Relaxed structures from a DFT study of these cases:
- a 2-atom In cluster on bare α-Al2O3(0001)
- a single In adatom on bare α-Al2O3(0001)
- a 3-atom In cluster on bare α-Al2O3(0001)
- a 4-atom In cluster on bare α-Al2O3(0001)
- a 5-atom In cluster on bare α-Al2O3(0001)
- a 6-atom In cluster on bare α-Al2O3(0001)

They can include metastable forms and reference structures, such as a clean host or a free molecule. Learned potentials proposed many of the starting structures, and made any amorphous part.

A slab (Al56InO84, net moment 1 μB), relaxed in r2SCAN+rVV10 with the first 35 atoms held:
141
Lattice="12.5758 0 0 -6.2879 10.891 0 0 0 25.3" pbc="T T F"
Al 0.001 0 2
Al 8.085 1.556 2
Al 3.594 3.112 2
Al -0.897 4.668 2
Al 7.187 6.224 2
Al 2.696 7.78 2
Al -1.796 9.336 2
O 11.002 0.59 2.137
O 1.299 1.069 2.137
O 3.871 1.453 2.137
O 6.511 2.146 2.137
O 9.383 2.625 2.137
O -0.621 3.009 2.137
O 2.019 3.702 2.137
O 4.892 4.181 2.137
O 7.464 4.565 2.137
O -2.472 5.258 2.137
O 0.401 5.737 2.137
O 2.972 6.121 2.137
O 5.612 6.814 2.137
O -4.091 7.293 2.137
O -1.519 7.677 2.137
O 1.121 8.369 2.137
O 3.994 8.848 2.137
O 6.565 9.233 2.137
O -3.37 9.925 2.137
O -0.498 10.404 2.137
O 2.074 10.789 2.137
Al 5.39 1.038 3.002
Al 0.899 2.593 3.002
Al 8.984 4.149 3.002
Al 4.492 5.705 3.002
Al 0.001 7.261 3.002
Al -4.49 8.817 3.002
Al 3.594 10.373 3.002
Al 2.696 0.521 3.287
Al 10.784 2.071 3.281
Al 6.283 3.632 3.284
Al 1.8 5.184 3.285
Al -2.693 6.747 3.283
Al 5.391 8.299 3.285
Al 0.896 9.852 3.284
O 4.278 0.06 4.282
O 6.791 0.554 4.281
O 9.586 0.945 4.293
O -0.218 1.618 4.275
O 2.304 2.115 4.278
O 5.105 2.489 4.28
O 7.873 3.171 4.284
O 10.38 3.681 4.279
O 0.618 4.045 4.271
O 3.391 4.734 4.274
O 5.91 5.229 4.293
O 8.692 5.601 4.287
O -1.128 6.273 4.295
O 1.397 6.782 4.281
O 4.207 7.159 4.284
O 6.97 7.847 4.278
O -3.089 8.339 4.28
O -0.293 8.706 4.282
O 2.479 9.4 4.285
O 4.992 9.901 4.279
O -4.776 10.266 4.276
Al 0.009 0.003 5.171
Al 8.062 1.547 5.185
Al 3.596 3.116 5.18
Al -0.873 4.651 5.173
Al 7.189 6.25 5.191
Al 2.692 7.774 5.176
Al -1.801 9.334 5.181
Al 8.979 4.152 5.512
Al 5.378 1.035 5.592
Al 0.917 2.59 5.616
Al 4.496 5.7 5.593
Al -0.009 7.258 5.591
Al -4.49 8.829 5.592
Al 3.595 10.371 5.577
O -0.626 3.229 6.435
O 2.218 3.604 6.446
O 8.387 0.118 6.498
O 11.171 0.482 6.468
O 1.109 0.956 6.457
O 3.877 1.661 6.479
O 6.687 2.021 6.471
O 9.21 2.584 6.517
O 4.719 4.085 6.48
O 7.526 4.743 6.527
O 0.195 5.634 6.469
O 2.981 6.329 6.475
O 5.798 6.698 6.481
O 8.294 7.21 6.474
O -1.52 7.878 6.485
O 1.291 8.256 6.473
O 3.808 8.762 6.483
O 6.571 9.444 6.475
O -3.197 9.819 6.484
O -0.681 10.305 6.479
O -2.371 5.094 6.565
Al 10.828 2.073 7.412
Al 2.679 0.546 7.494
Al 6.267 3.618 7.507
Al 1.795 5.158 7.481
Al -2.702 6.765 7.517
Al 5.394 8.31 7.476
Al 0.888 9.848 7.48
Al 0.018 0.025 7.756
Al 8.074 1.555 7.787
Al 3.563 3.106 7.766
Al -0.854 4.65 7.777
Al 7.181 6.248 7.793
Al 2.689 7.766 7.753
Al -1.803 9.348 7.761
Al 8.976 4.18 8.218
O 6.958 0.445 8.637
O 9.633 1.141 8.628
O -0.376 1.571 8.589
O 2.433 2.017 8.606
O 5.097 2.692 8.632
O 7.698 3.095 8.59
O -2.027 3.542 8.629
O 0.649 4.203 8.582
O 3.196 4.64 8.627
O 6.055 5.125 8.622
O 8.707 5.823 8.61
O -1.284 6.182 8.625
O 1.569 6.662 8.617
O 4.214 7.37 8.619
O 6.781 7.772 8.636
O -2.917 8.245 8.643
O -0.283 8.916 8.624
O 2.283 9.294 8.619
O 5.174 9.805 8.617
O -4.772 10.484 8.637
O -2.2 10.867 8.632
Al 3.586 10.354 8.726
Al 5.383 1.04 8.809
Al 4.485 5.711 8.794
Al 0.001 7.26 8.794
Al -4.491 8.831 8.805
Al 0.926 2.608 9.219
In 10.972 2.367 10.678

A slab (Al56InO84, net moment 1 μB), relaxed in r2SCAN+rVV10 with the first 35 atoms held:
141
Lattice="12.5758 0 0 -6.2879 10.891 0 0 0 25.3" pbc="T T F"
Al 0.001 0 2
Al 8.085 1.556 2
Al 3.594 3.112 2
Al -0.897 4.668 2
Al 7.187 6.224 2
Al 2.696 7.78 2
Al -1.796 9.336 2
O 11.002 0.59 2.137
O 1.299 1.069 2.137
O 3.871 1.453 2.137
O 6.511 2.146 2.137
O 9.383 2.625 2.137
O -0.621 3.009 2.137
O 2.019 3.702 2.137
O 4.892 4.181 2.137
O 7.464 4.565 2.137
O -2.472 5.258 2.137
O 0.401 5.737 2.137
O 2.972 6.121 2.137
O 5.612 6.814 2.137
O -4.091 7.293 2.137
O -1.519 7.677 2.137
O 1.121 8.369 2.137
O 3.994 8.848 2.137
O 6.565 9.233 2.137
O -3.37 9.925 2.137
O -0.498 10.404 2.137
O 2.074 10.789 2.137
Al 5.39 1.038 3.002
Al 0.899 2.593 3.002
Al 8.984 4.149 3.002
Al 4.492 5.705 3.002
Al 0.001 7.261 3.002
Al -4.49 8.817 3.002
Al 3.594 10.373 3.002
Al 2.694 0.518 3.285
Al 10.781 2.072 3.284
Al 6.287 3.63 3.284
Al 1.799 5.186 3.284
Al -2.695 6.746 3.282
Al 5.392 8.3 3.284
Al 0.899 9.854 3.283
O 4.279 0.067 4.276
O 6.79 0.56 4.279
O 9.588 0.939 4.285
O -0.215 1.62 4.281
O 2.301 2.119 4.281
O 5.103 2.49 4.281
O 7.871 3.174 4.287
O 10.385 3.674 4.285
O 0.614 4.048 4.283
O 3.383 4.729 4.282
O 5.903 5.224 4.288
O 8.695 5.593 4.28
O -1.114 6.279 4.288
O 1.401 6.784 4.284
O 4.206 7.154 4.28
O 6.971 7.843 4.276
O -3.087 8.338 4.278
O -0.289 8.711 4.28
O 2.477 9.396 4.283
O 4.987 9.901 4.274
O -4.778 10.271 4.278
Al 8.076 1.551 5.182
Al 3.596 3.111 5.18
Al -0.89 4.66 5.179
Al 7.191 6.235 5.172
Al 2.701 7.779 5.178
Al -1.802 9.343 5.17
Al 6.286 10.888 5.177
Al 5.385 1.037 5.587
Al 0.903 2.587 5.587
Al 8.982 4.143 5.559
Al 4.497 5.703 5.586
Al 0.003 7.264 5.572
Al -4.496 8.827 5.612
Al 3.594 10.374 5.587
O 8.302 7.175 6.446
O 6.554 9.454 6.448
O 8.369 0.108 6.478
O 11.171 0.483 6.477
O 1.115 0.974 6.478
O 3.879 1.658 6.484
O 6.681 2.03 6.477
O 9.197 2.55 6.5
O -0.607 3.224 6.474
O 2.195 3.591 6.479
O 4.713 4.085 6.481
O 7.514 4.761 6.529
O -2.321 5.141 6.498
O 0.205 5.654 6.497
O 2.986 6.327 6.475
O 5.796 6.695 6.47
O -1.506 7.881 6.47
O 1.286 8.251 6.488
O 3.807 8.753 6.476
O -3.179 9.816 6.46
O -0.684 10.309 6.477
Al -2.708 6.772 7.404
Al 2.682 0.496 7.49
Al 10.791 2.062 7.482
Al 6.279 3.627 7.49
Al 1.81 5.182 7.479
Al 5.413 8.311 7.476
Al 0.889 9.853 7.476
Al 8.075 1.543 7.766
Al 3.59 3.103 7.76
Al -0.893 4.665 7.767
Al 7.182 6.264 7.761
Al 2.712 7.781 7.757
Al -1.822 9.342 7.752
Al -6.271 10.872 7.761
Al 8.969 4.131 8.543
O 6.954 0.438 8.627
O 9.601 1.136 8.621
O -0.394 1.518 8.621
O 2.47 1.999 8.628
O 5.107 2.694 8.631
O 7.667 3.065 8.624
O -2.017 3.56 8.612
O 0.624 4.251 8.627
O 3.203 4.634 8.623
O 6.077 5.129 8.625
O -1.315 6.215 8.622
O 1.593 6.666 8.62
O 4.229 7.364 8.619
O 6.814 7.789 8.579
O -2.965 8.224 8.589
O -0.298 8.916 8.618
O 2.291 9.303 8.62
O 5.164 9.786 8.624
O -4.761 10.444 8.606
O -2.2 10.854 8.635
O 8.718 5.824 8.664
Al 0.021 7.263 8.692
Al 5.383 1.035 8.78
Al 0.898 2.589 8.786
Al 4.498 5.706 8.779
Al 3.591 10.371 8.778
Al -4.523 8.838 9.185
In -3.018 6.937 10.723

A slab (Al56InO84, net moment 1 μB), relaxed in PBEsol with the first 35 atoms held:
141
Lattice="12.5758 0 0 -6.2879 10.891 0 0 0 25.3" pbc="T T F"
Al 0.001 0 2
Al 8.085 1.556 2
Al 3.594 3.112 2
Al -0.897 4.668 2
Al 7.187 6.224 2
Al 2.696 7.78 2
Al -1.796 9.336 2
O 11.002 0.59 2.137
O 1.299 1.069 2.137
O 3.871 1.453 2.137
O 6.511 2.146 2.137
O 9.383 2.625 2.137
O -0.621 3.009 2.137
O 2.019 3.702 2.137
O 4.892 4.181 2.137
O 7.464 4.565 2.137
O -2.472 5.258 2.137
O 0.401 5.737 2.137
O 2.972 6.121 2.137
O 5.612 6.814 2.137
O -4.091 7.293 2.137
O -1.519 7.677 2.137
O 1.121 8.369 2.137
O 3.994 8.848 2.137
O 6.565 9.233 2.137
O -3.37 9.925 2.137
O -0.498 10.404 2.137
O 2.074 10.789 2.137
Al 5.39 1.038 3.002
Al 0.899 2.593 3.002
Al 8.984 4.149 3.002
Al 4.492 5.705 3.002
Al 0.001 7.261 3.002
Al -4.49 8.817 3.002
Al 3.594 10.373 3.002
Al 2.695 0.521 3.298
Al 10.784 2.071 3.293
Al 6.283 3.632 3.296
Al 1.8 5.184 3.296
Al -2.693 6.746 3.294
Al 5.391 8.299 3.296
Al 0.896 9.852 3.296
O 4.276 0.061 4.291
O 6.79 0.552 4.291
O 9.588 0.946 4.303
O -0.22 1.62 4.286
O 2.303 2.113 4.288
O 5.107 2.489 4.29
O 7.87 3.171 4.292
O 10.38 3.679 4.287
O 0.62 4.045 4.281
O 3.389 4.736 4.283
O 5.91 5.227 4.302
O 8.694 5.602 4.295
O -1.129 6.274 4.305
O 1.396 6.78 4.29
O 4.209 7.161 4.294
O 6.969 7.848 4.287
O -3.09 8.337 4.29
O -0.291 8.707 4.291
O 2.478 9.402 4.294
O 4.992 9.899 4.289
O -4.774 10.265 4.285
Al 0.009 0.003 5.184
Al 8.063 1.547 5.2
Al 3.595 3.117 5.193
Al -0.874 4.65 5.187
Al 7.189 6.248 5.205
Al 2.692 7.774 5.19
Al -1.801 9.333 5.194
Al 8.979 4.151 5.523
Al 5.377 1.035 5.605
Al 0.916 2.59 5.632
Al 4.496 5.7 5.605
Al -0.009 7.258 5.604
Al -4.49 8.828 5.605
Al 3.595 10.372 5.588
O 8.391 0.117 6.522
O 11.168 0.482 6.491
O 1.108 0.954 6.475
O 3.878 1.66 6.5
O 6.685 2.021 6.491
O 9.209 2.586 6.537
O -0.626 3.23 6.455
O 2.219 3.605 6.463
O 4.719 4.087 6.5
O 7.526 4.742 6.544
O 0.196 5.635 6.49
O 2.982 6.328 6.495
O 5.797 6.697 6.501
O 8.295 7.21 6.495
O -1.518 7.876 6.505
O 1.289 8.256 6.493
O 3.809 8.767 6.504
O 6.573 9.442 6.496
O -3.199 9.818 6.504
O -0.682 10.306 6.498
O -2.372 5.094 6.581
Al 10.829 2.076 7.447
Al 2.677 0.547 7.521
Al 6.267 3.619 7.533
Al 1.794 5.155 7.507
Al -2.702 6.762 7.543
Al 5.396 8.309 7.503
Al 0.887 9.849 7.507
Al 0.02 0.026 7.782
Al 8.074 1.559 7.815
Al 3.56 3.106 7.792
Al -0.854 4.646 7.806
Al 7.183 6.246 7.82
Al 2.688 7.766 7.778
Al -1.805 9.347 7.786
Al 8.976 4.178 8.22
O -0.378 1.57 8.621
O 2.435 2.013 8.638
O 7.692 3.097 8.623
O 0.65 4.206 8.617
O 8.71 5.824 8.642
O 5.184 9.798 8.65
O 6.964 0.44 8.67
O 9.634 1.151 8.665
O 5.097 2.702 8.666
O -2.027 3.541 8.661
O 3.186 4.636 8.662
O 6.063 5.118 8.656
O -1.294 6.177 8.657
O 1.577 6.655 8.651
O 4.216 7.381 8.651
O 6.773 7.766 8.672
O -2.908 8.237 8.678
O -0.283 8.926 8.658
O 2.273 9.29 8.652
Al 3.587 10.353 8.686
O -4.77 10.493 8.672
O -2.21 10.862 8.665
Al 5.381 1.04 8.797
Al 4.485 5.712 8.779
Al 0.001 7.26 8.78
Al -4.49 8.829 8.792
Al 0.926 2.607 9.265
In 10.976 2.369 10.73

A slab (Al56InO84, net moment 1 μB), relaxed in rev-vdW-DF2 with the first 35 atoms held:
141
Lattice="12.5758 0 0 -6.2879 10.891 0 0 0 25.3" pbc="T T F"
Al 0.001 0 2
Al 8.085 1.556 2
Al 3.594 3.112 2
Al -0.897 4.668 2
Al 7.187 6.224 2
Al 2.696 7.78 2
Al -1.796 9.336 2
O 11.002 0.59 2.137
O 1.299 1.069 2.137
O 3.871 1.453 2.137
O 6.511 2.146 2.137
O 9.383 2.625 2.137
O -0.621 3.009 2.137
O 2.019 3.702 2.137
O 4.892 4.181 2.137
O 7.464 4.565 2.137
O -2.472 5.258 2.137
O 0.401 5.737 2.137
O 2.972 6.121 2.137
O 5.612 6.814 2.137
O -4.091 7.293 2.137
O -1.519 7.677 2.137
O 1.121 8.369 2.137
O 3.994 8.848 2.137
O 6.565 9.233 2.137
O -3.37 9.925 2.137
O -0.498 10.404 2.137
O 2.074 10.789 2.137
Al 5.39 1.038 3.002
Al 0.899 2.593 3.002
Al 8.984 4.149 3.002
Al 4.492 5.705 3.002
Al 0.001 7.261 3.002
Al -4.49 8.817 3.002
Al 3.594 10.373 3.002
Al 2.696 0.521 3.306
Al 10.784 2.071 3.301
Al 6.284 3.632 3.304
Al 1.8 5.184 3.303
Al -2.693 6.746 3.303
Al 5.391 8.299 3.304
Al 0.896 9.852 3.303
O 4.276 0.061 4.301
O 6.791 0.552 4.3
O 9.588 0.946 4.312
O -0.219 1.619 4.295
O 2.304 2.113 4.297
O 5.107 2.49 4.299
O 7.87 3.172 4.304
O 10.381 3.678 4.299
O 0.62 4.046 4.29
O 3.388 4.735 4.293
O 5.91 5.227 4.312
O 8.695 5.603 4.307
O -1.13 6.275 4.315
O 1.397 6.78 4.299
O 4.209 7.16 4.303
O 6.968 7.848 4.298
O -3.089 8.337 4.3
O -0.291 8.708 4.301
O 2.477 9.401 4.304
O 4.992 9.898 4.299
O -4.775 10.267 4.295
Al 0.008 0.003 5.196
Al 8.063 1.547 5.21
Al 3.596 3.116 5.204
Al -0.874 4.652 5.198
Al 7.189 6.249 5.215
Al 2.692 7.774 5.2
Al -1.801 9.334 5.205
Al 8.98 4.151 5.547
Al 5.378 1.035 5.623
Al 0.917 2.59 5.645
Al 4.495 5.7 5.624
Al -0.009 7.258 5.622
Al -4.49 8.829 5.624
Al 3.594 10.371 5.61
O 8.383 0.115 6.535
O 11.171 0.484 6.507
O 1.112 0.956 6.495
O 3.876 1.659 6.516
O 6.686 2.025 6.508
O -0.626 3.227 6.473
O 2.217 3.607 6.483
O 4.72 4.083 6.517
O 0.198 5.634 6.508
O 2.978 6.326 6.513
O 5.797 6.701 6.519
O 8.297 7.208 6.512
O -1.522 7.877 6.522
O 1.291 8.259 6.511
O 3.811 8.76 6.521
O 6.569 9.443 6.514
O -3.197 9.823 6.522
O -0.679 10.304 6.516
O 9.212 2.579 6.555
O 7.52 4.742 6.565
O -2.367 5.1 6.601
Al 2.68 0.546 7.538
Al 10.829 2.072 7.463
Al 6.267 3.618 7.547
Al 1.795 5.157 7.525
Al 5.393 8.311 7.519
Al 0.888 9.848 7.521
Al -2.701 6.765 7.556
Al 0.018 0.025 7.804
Al 8.074 1.553 7.83
Al 3.564 3.106 7.812
Al -0.853 4.649 7.825
Al 7.179 6.25 7.836
Al 2.688 7.765 7.798
Al -1.803 9.348 7.806
Al 8.975 4.18 8.301
O 0.65 4.207 8.646
O 6.962 0.442 8.699
O 9.63 1.143 8.693
O -0.376 1.569 8.654
O 2.439 2.014 8.664
O 5.098 2.698 8.694
O 7.691 3.089 8.656
O -2.023 3.541 8.692
O 3.193 4.637 8.689
O 6.06 5.122 8.684
O 8.706 5.832 8.674
O -1.289 6.18 8.688
O 1.574 6.659 8.681
O 4.214 7.376 8.682
O 6.775 7.77 8.7
O -2.91 8.242 8.705
O -0.283 8.921 8.685
O 2.277 9.289 8.682
O 5.18 9.802 8.682
O -4.77 10.488 8.701
O -2.204 10.864 8.694
Al 3.586 10.351 8.806
Al 5.383 1.04 8.887
Al 4.486 5.712 8.873
Al 0.001 7.259 8.871
Al -4.49 8.829 8.884
Al 0.93 2.607 9.293
In 10.955 2.367 10.794

A slab (Al56In2O84), relaxed in r2SCAN+rVV10 with the first 35 atoms held:
142
Lattice="12.5758 0 0 -6.2879 10.891 0 0 0 25.3" pbc="T T F"
Al 0.001 0 2
Al 8.085 1.556 2
Al 3.594 3.112 2
Al -0.897 4.668 2
Al 7.187 6.224 2
Al 2.696 7.78 2
Al -1.796 9.336 2
O 11.002 0.59 2.137
O 1.299 1.069 2.137
O 3.871 1.453 2.137
O 6.511 2.146 2.137
O 9.383 2.625 2.137
O -0.621 3.009 2.137
O 2.019 3.702 2.137
O 4.892 4.181 2.137
O 7.464 4.565 2.137
O -2.472 5.258 2.137
O 0.401 5.737 2.137
O 2.972 6.121 2.137
O 5.612 6.814 2.137
O -4.091 7.293 2.137
O -1.519 7.677 2.137
O 1.121 8.369 2.137
O 3.994 8.848 2.137
O 6.565 9.233 2.137
O -3.37 9.925 2.137
O -0.498 10.404 2.137
O 2.074 10.789 2.137
Al 5.39 1.038 3.002
Al 0.899 2.593 3.002
Al 8.984 4.149 3.002
Al 4.492 5.705 3.002
Al 0.001 7.261 3.002
Al -4.49 8.817 3.002
Al 3.594 10.373 3.002
Al 2.695 0.518 3.289
Al 10.785 2.069 3.281
Al 6.283 3.625 3.275
Al 1.795 5.186 3.283
Al -2.689 6.747 3.283
Al 5.391 8.308 3.286
Al 0.897 9.852 3.281
O 4.27 0.063 4.283
O 6.777 0.56 4.259
O 9.593 0.959 4.282
O -0.21 1.625 4.278
O 2.297 2.112 4.277
O 5.098 2.503 4.287
O 7.878 3.176 4.27
O 10.389 3.681 4.283
O 0.621 4.045 4.275
O 3.39 4.724 4.282
O 5.91 5.232 4.296
O 8.695 5.602 4.282
O -1.117 6.271 4.298
O 1.418 6.776 4.294
O 4.207 7.148 4.282
O 6.956 7.838 4.299
O -3.097 8.334 4.285
O -0.289 8.697 4.275
O 2.479 9.406 4.269
O 4.994 9.903 4.28
O -4.786 10.263 4.29
Al 8.057 1.54 5.146
Al -0.005 0.013 5.194
Al 3.573 3.094 5.191
Al -0.867 4.648 5.193
Al 7.204 6.237 5.2
Al 2.704 7.81 5.182
Al -1.798 9.329 5.181
Al 8.993 4.152 5.497
Al 4.496 5.7 5.508
Al 5.376 1.028 5.615
Al 0.905 2.582 5.601
Al 0 7.252 5.592
Al -4.505 8.836 5.606
Al 3.605 10.391 5.622
O 8.355 0.145 6.416
O 6.699 2.045 6.429
O 3.804 8.747 6.446
O -0.678 10.284 6.443
O 11.197 0.504 6.463
O 1.124 0.972 6.491
O 3.88 1.691 6.479
O 9.197 2.629 6.541
O -0.599 3.223 6.471
O 2.2 3.583 6.474
O 4.727 4.129 6.514
O 7.526 4.743 6.505
O -2.364 5.116 6.539
O 0.211 5.629 6.483
O 3.058 6.279 6.538
O 8.27 7.203 6.479
O -1.512 7.877 6.487
O 1.308 8.246 6.459
O 6.551 9.443 6.503
O -3.195 9.821 6.482
O 5.736 6.642 6.562
Al 6.288 3.575 7.419
Al 0.908 9.871 7.429
Al 2.71 0.523 7.504
Al 10.805 2.056 7.523
Al 1.804 5.163 7.513
Al -2.695 6.775 7.519
Al 5.347 8.373 7.555
Al 8.087 1.536 7.725
Al 12.549 0.002 7.792
Al 3.61 3.075 7.808
Al -0.872 4.659 7.8
Al 7.194 6.255 7.814
Al 2.699 7.834 7.786
Al -1.78 9.377 7.769
Al 9.028 4.149 8.158
Al 4.47 5.739 8.184
O 6.926 0.467 8.546
O 4.127 0.01 8.605
O 9.597 1.11 8.558
O 5.158 2.644 8.649
O 7.693 3.105 8.601
O -2.007 3.552 8.602
O 3.226 4.63 8.595
O 6.04 5.089 8.604
O 8.711 5.788 8.599
O -1.284 6.204 8.621
O 1.576 6.685 8.604
O 4.214 7.378 8.607
O -2.911 8.254 8.635
O -0.257 8.939 8.628
O 2.306 9.373 8.552
O -4.774 10.486 8.642
O -0.385 1.53 8.655
O 2.479 1.998 8.663
O 0.642 4.245 8.653
O 6.787 7.78 8.65
O 5.091 9.842 8.66
Al 0.91 2.589 8.836
Al 0.007 7.276 8.777
Al -4.484 8.839 8.829
Al 3.537 10.411 9.221
Al 5.393 0.993 9.267
In 6.416 3.791 10.561
In 7.577 0.205 10.862

A slab (Al56In2O84), relaxed in r2SCAN+rVV10 with the first 35 atoms held:
142
Lattice="12.5758 0 0 -6.2879 10.891 0 0 0 25.3" pbc="T T F"
Al 0.001 0 2
Al 8.085 1.556 2
Al 3.594 3.112 2
Al -0.897 4.668 2
Al 7.187 6.224 2
Al 2.696 7.78 2
Al -1.796 9.336 2
O 11.002 0.59 2.137
O 1.299 1.069 2.137
O 3.871 1.453 2.137
O 6.511 2.146 2.137
O 9.383 2.625 2.137
O -0.621 3.009 2.137
O 2.019 3.702 2.137
O 4.892 4.181 2.137
O 7.464 4.565 2.137
O -2.472 5.258 2.137
O 0.401 5.737 2.137
O 2.972 6.121 2.137
O 5.612 6.814 2.137
O -4.091 7.293 2.137
O -1.519 7.677 2.137
O 1.121 8.369 2.137
O 3.994 8.848 2.137
O 6.565 9.233 2.137
O -3.37 9.925 2.137
O -0.498 10.404 2.137
O 2.074 10.789 2.137
Al 5.39 1.038 3.002
Al 0.899 2.593 3.002
Al 8.984 4.149 3.002
Al 4.492 5.705 3.002
Al 0.001 7.261 3.002
Al -4.49 8.817 3.002
Al 3.594 10.373 3.002
Al 2.694 0.518 3.285
Al 10.785 2.08 3.285
Al 6.29 3.64 3.288
Al 1.796 5.185 3.283
Al -2.695 6.741 3.29
Al 5.395 8.293 3.283
Al 0.893 9.848 3.277
O 4.289 0.056 4.283
O 6.809 0.565 4.297
O 9.593 0.935 4.282
O -0.218 1.602 4.297
O 2.316 2.108 4.293
O 5.105 2.481 4.283
O 7.854 3.169 4.299
O 10.378 3.667 4.284
O 0.608 4.03 4.275
O 3.377 4.738 4.27
O 5.893 5.236 4.28
O 8.688 5.596 4.29
O -1.12 6.287 4.284
O 1.388 6.783 4.26
O 4.204 7.182 4.283
O 6.976 7.847 4.277
O -3.092 8.335 4.277
O -0.292 8.726 4.287
O 2.487 9.4 4.27
O 5 9.905 4.284
O -4.768 10.269 4.275
Al 2.668 7.763 5.145
Al 8.103 1.569 5.2
Al 3.601 3.142 5.182
Al -0.9 4.662 5.182
Al 7.181 6.236 5.195
Al -1.816 9.318 5.191
Al -6.257 10.872 5.194
Al 5.394 1.033 5.511
Al 3.604 10.375 5.5
Al 0.897 2.585 5.593
Al 8.969 4.168 5.607
Al 4.504 5.722 5.624
Al -0.014 7.251 5.617
Al -4.485 8.805 5.601
O 4.705 4.078 6.445
O 0.221 5.616 6.444
O 2.965 6.367 6.415
O 1.31 8.27 6.429
O 8.424 0.073 6.506
O 11.112 0.45 6.538
O 1.109 0.963 6.485
O 3.954 1.614 6.536
O 9.168 2.536 6.48
O -0.613 3.21 6.488
O 2.204 3.576 6.461
O 7.451 4.775 6.507
O -2.298 5.151 6.485
O 5.807 6.729 6.464
O 8.309 7.196 6.493
O -1.51 7.913 6.48
O 3.806 8.85 6.54
O 6.588 9.446 6.473
O -3.19 9.805 6.476
O -0.662 10.351 6.514
O 6.634 1.975 6.564
Al 1.808 5.202 7.428
Al 0.898 9.8 7.419
Al 2.703 0.496 7.511
Al 10.779 2.107 7.518
Al -2.68 6.745 7.504
Al 5.414 8.279 7.522
Al 6.246 3.706 7.556
Al 2.697 7.758 7.723
Al 8.092 1.587 7.815
Al 3.597 3.166 7.785
Al -0.881 4.71 7.77
Al 7.157 6.226 7.794
Al -1.78 9.298 7.807
Al -6.262 10.882 7.799
Al 5.371 1.071 8.197
Al 3.637 10.374 8.17
O 1.537 6.689 8.547
O 6.94 0.42 8.607
O 9.61 1.123 8.602
O -0.386 1.536 8.622
O 2.474 2.018 8.604
O 5.112 2.712 8.611
O -2.013 3.588 8.636
O 0.641 4.272 8.63
O 3.203 4.703 8.555
O 8.699 5.818 8.643
O -1.265 6.232 8.607
O 4.207 7.335 8.561
O 2.304 9.326 8.604
O 5.179 9.775 8.604
O -2.164 10.853 8.596
O 7.685 3.111 8.653
O 5.989 5.174 8.663
O 6.8 7.754 8.656
O -2.91 8.222 8.664
O -0.231 8.867 8.653
O -4.748 10.47 8.653
Al 0.905 2.608 8.779
Al 8.989 4.171 8.833
Al -4.479 8.813 8.837
Al 4.434 5.744 9.221
Al 0.002 7.214 9.27
In 1.018 9.985 10.561
In 2.182 6.425 10.853
